Relaxed structures: Ag(001) on Li2O(110) (antifluorite structure)

The metal film is strained to fit the substrate, and the learned potential PET-MAD placed it. DFT then relaxed the substrate's upper half and the film's two nearest planes, with the rest of the film rigid.

The interface (40 Ag, 72 Li and 36 O atoms), relaxed in r2SCAN+rVV10:
148
Lattice="6.4515 0 0 0 13.6857 0 0 0 27.5176" pbc="T T F"
Li 1.613 1.026 5.5
Li 4.839 1.026 5.5
Li 1.613 3.53 5.501
Li 4.838 3.53 5.501
Li 1.613 5.588 5.5
Li 4.839 5.588 5.5
Li 1.613 8.092 5.501
Li 4.838 8.092 5.501
Li 1.613 10.15 5.5
Li 4.839 10.15 5.5
Li 1.613 12.654 5.501
Li 4.838 12.654 5.501
O 0.001 4.559 5.582
O 3.227 4.559 5.582
O 0.001 9.121 5.582
O 3.227 9.121 5.582
O 0.001 13.683 5.582
O 3.227 13.683 5.582
Li 0 1.14 7.096
Li 3.226 1.14 7.096
O 1.613 2.279 7.055
O 4.839 2.279 7.055
Li 3.225 3.417 7.095
Li 6.451 3.417 7.095
Li 0 5.702 7.096
Li 3.226 5.702 7.096
O 1.613 6.841 7.055
O 4.839 6.841 7.055
Li 3.225 7.979 7.095
Li 6.451 7.979 7.095
Li 0 10.264 7.096
Li 3.226 10.264 7.096
O 1.613 11.403 7.055
O 4.839 11.403 7.055
Li 3.225 12.541 7.095
Li 6.451 12.541 7.095
O 0 0 8.714
O 3.226 0 8.714
Li 1.613 1.141 8.714
Li 4.839 1.141 8.714
Li 1.613 3.421 8.714
Li 4.839 3.421 8.714
O 0 4.562 8.714
O 3.226 4.562 8.714
Li 1.613 5.702 8.714
Li 4.839 5.702 8.714
Li 1.613 7.983 8.714
Li 4.839 7.983 8.714
O 0 9.124 8.714
O 3.226 9.124 8.714
Li 1.613 10.264 8.714
Li 4.839 10.264 8.714
Li 1.613 12.545 8.714
Li 4.839 12.545 8.714
Li 3.213 1.143 10.317
Li 6.441 1.141 10.33
O 1.602 2.283 10.317
O 4.828 2.283 10.302
Li 3.211 3.42 10.332
Li 6.437 3.418 10.319
Li 3.217 5.703 10.335
Li 6.448 5.705 10.333
O 1.611 6.843 10.326
O 4.836 6.847 10.327
Li 0 7.981 10.342
Li 3.226 7.982 10.332
Li 0.016 10.264 10.327
Li 3.242 10.265 10.336
O 1.625 11.401 10.315
O 4.852 11.397 10.32
Li 0.015 12.543 10.326
Li 3.237 12.541 10.327
Li 1.606 1.126 11.937
Li 4.778 1.13 11.916
Li 1.551 3.422 11.943
Li 4.828 3.422 11.925
Li 4.836 5.697 11.94
Li 1.641 10.271 11.941
Li 1.653 12.565 11.935
Li 4.872 12.552 11.927
O 3.207 4.558 11.976
O 6.424 4.564 11.991
Li 1.597 5.678 11.957
Li 1.623 7.98 11.952
Li 4.819 8 11.964
O 0.029 9.117 12.002
O 3.235 9.133 12.003
Li 4.897 10.254 11.957
O -0.001 13.684 11.956
O 3.231 13.68 11.97
O 4.767 2.26 13.422
Li 6.358 1.206 13.468
O 1.533 2.259 13.471
Li 3.18 3.323 13.476
O 1.607 6.797 13.494
O 4.815 6.858 13.484
Li 3.281 10.373 13.532
O 4.935 11.407 13.473
O 1.691 11.462 13.469
Li 0.064 12.499 13.537
Li 3.154 1.21 13.619
Li 6.381 3.329 13.6
Li 3.255 5.754 13.556
Li 6.428 5.763 13.609
Li 3.162 7.925 13.627
Li 6.444 7.892 13.562
Li 0.108 10.338 13.595
Li 3.329 12.489 13.571
Ag 0.768 1.799 15.912
Ag 1.836 5.928 15.88
Ag 4.581 7.244 15.871
Ag 5.593 11.367 15.9
Ag 1.868 12.67 15.879
Ag 4.523 0.451 15.969
Ag 3.264 3.205 16.106
Ag 5.774 4.511 16.099
Ag 0.63 8.69 16.093
Ag 3.148 9.921 16.131
Ag 2.565 1.056 17.903
Ag 5.199 2.423 17.936
Ag 1.282 3.863 17.924
Ag 3.81 5.272 17.904
Ag 6.424 6.584 17.939
Ag 2.586 7.879 17.919
Ag 5.127 9.3 17.931
Ag 1.193 10.746 17.921
Ag 3.814 12.083 17.919
Ag 6.44 13.416 17.857
Ag 4.49 0.418 19.862
Ag 0.619 1.787 19.862
Ag 3.199 3.155 19.862
Ag 5.78 4.524 19.862
Ag 1.909 5.892 19.862
Ag 4.49 7.261 19.862
Ag 0.619 8.63 19.862
Ag 3.199 9.998 19.862
Ag 5.78 11.367 19.862
Ag 1.909 12.735 19.862
Ag 2.554 1.102 21.9
Ag 5.135 2.471 21.9
Ag 1.264 3.84 21.9
Ag 3.845 5.208 21.9
Ag 6.425 6.577 21.9
Ag 2.554 7.945 21.9
Ag 5.135 9.314 21.9
Ag 1.264 10.682 21.9
Ag 3.845 12.051 21.9
Ag 6.425 13.42 21.9

The substrate's slab alone (72 Li and 36 O atoms), relaxed in r2SCAN+rVV10:
108
Lattice="6.4515 0 0 0 13.6857 0 0 0 27.5176" pbc="T T F"
Li 1.613 1.026 5.5
Li 4.839 1.026 5.5
Li 1.613 3.53 5.501
Li 4.838 3.53 5.501
Li 1.613 5.588 5.5
Li 4.839 5.588 5.5
Li 1.613 8.092 5.501
Li 4.838 8.092 5.501
Li 1.613 10.15 5.5
Li 4.839 10.15 5.5
Li 1.613 12.654 5.501
Li 4.838 12.654 5.501
O 0.001 4.559 5.582
O 3.227 4.559 5.582
O 0.001 9.121 5.582
O 3.227 9.121 5.582
O 0.001 13.683 5.582
O 3.227 13.683 5.582
Li 0 1.14 7.096
Li 3.226 1.14 7.096
O 1.613 2.279 7.055
O 4.839 2.279 7.055
Li 3.225 3.417 7.095
Li 6.451 3.417 7.095
Li 0 5.702 7.096
Li 3.226 5.702 7.096
O 1.613 6.841 7.055
O 4.839 6.841 7.055
Li 3.225 7.979 7.095
Li 6.451 7.979 7.095
Li 0 10.264 7.096
Li 3.226 10.264 7.096
O 1.613 11.403 7.055
O 4.839 11.403 7.055
Li 3.225 12.541 7.095
Li 6.451 12.541 7.095
O 0 0 8.714
O 3.226 0 8.714
Li 1.613 1.141 8.714
Li 4.839 1.141 8.714
Li 1.613 3.421 8.714
Li 4.839 3.421 8.714
O 0 4.562 8.714
O 3.226 4.562 8.714
Li 1.613 5.702 8.714
Li 4.839 5.702 8.714
Li 1.613 7.983 8.714
Li 4.839 7.983 8.714
O 0 9.124 8.714
O 3.226 9.124 8.714
Li 1.613 10.264 8.714
Li 4.839 10.264 8.714
Li 1.613 12.545 8.714
Li 4.839 12.545 8.714
Li 0 1.143 10.324
Li 3.226 1.143 10.324
O 1.613 2.281 10.306
O 4.838 2.281 10.306
Li 0 3.419 10.324
Li 3.226 3.419 10.324
Li 0 5.705 10.324
Li 3.226 5.705 10.324
O 1.613 6.843 10.306
O 4.838 6.843 10.306
Li 0 7.981 10.324
Li 3.226 7.981 10.324
Li 0 10.267 10.324
Li 3.226 10.267 10.324
O 1.613 11.405 10.306
O 4.838 11.405 10.306
Li 0 12.543 10.324
Li 3.226 12.543 10.324
Li 1.613 1.137 11.93
Li 4.839 1.137 11.93
Li 1.613 3.426 11.93
Li 4.839 3.426 11.93
Li 1.613 5.699 11.93
Li 4.839 5.699 11.93
Li 1.613 7.988 11.93
Li 4.839 7.988 11.93
Li 1.613 10.261 11.93
Li 4.839 10.261 11.93
Li 1.613 12.55 11.93
Li 4.839 12.55 11.93
O 0 0 11.982
O 3.226 0 11.982
O 0 4.562 11.982
O 3.226 4.562 11.982
O 0 9.124 11.982
O 3.226 9.124 11.982
O 1.613 2.281 13.448
O 4.839 2.281 13.448
O 1.613 6.843 13.448
O 4.839 6.843 13.448
O 1.613 11.405 13.448
O 4.839 11.405 13.448
Li 0 1.247 13.521
Li 3.226 1.247 13.521
Li 0 3.316 13.521
Li 3.226 3.316 13.521
Li 0 5.809 13.521
Li 3.226 5.809 13.521
Li 0 7.878 13.521
Li 3.226 7.878 13.521
Li 0 10.37 13.521
Li 3.226 10.37 13.521
Li 0 12.44 13.521
Li 3.226 12.44 13.521

The strained film alone (40 Ag atoms), relaxed in r2SCAN+rVV10:
40
Lattice="6.4515 0 0 0 13.6857 0 0 0 27.5176" pbc="T T F"
Ag 4.494 0.418 16.057
Ag 0.623 1.787 16.057
Ag 3.204 3.156 16.057
Ag 5.785 4.524 16.057
Ag 1.914 5.893 16.057
Ag 4.494 7.261 16.057
Ag 0.623 8.63 16.057
Ag 3.204 9.998 16.057
Ag 5.785 11.367 16.057
Ag 1.914 12.736 16.057
Ag 2.559 1.103 17.969
Ag 5.14 2.472 17.969
Ag 1.269 3.84 17.969
Ag 3.85 5.209 17.969
Ag 6.43 6.578 17.969
Ag 2.559 7.946 17.969
Ag 5.14 9.315 17.969
Ag 1.269 10.683 17.969
Ag 3.85 12.052 17.969
Ag 6.43 13.42 17.969
Ag 4.498 0.422 19.909
Ag 0.627 1.791 19.909
Ag 3.208 3.159 19.909
Ag 5.788 4.528 19.909
Ag 1.917 5.896 19.909
Ag 4.498 7.265 19.909
Ag 0.627 8.633 19.909
Ag 3.208 10.002 19.909
Ag 5.788 11.371 19.909
Ag 1.917 12.739 19.909
Ag 2.563 1.106 21.947
Ag 5.143 2.475 21.947
Ag 1.272 3.843 21.947
Ag 3.853 5.212 21.947
Ag 6.434 6.581 21.947
Ag 2.563 7.949 21.947
Ag 5.143 9.318 21.947
Ag 1.272 10.686 21.947
Ag 3.853 12.055 21.947
Ag 6.434 13.423 21.947
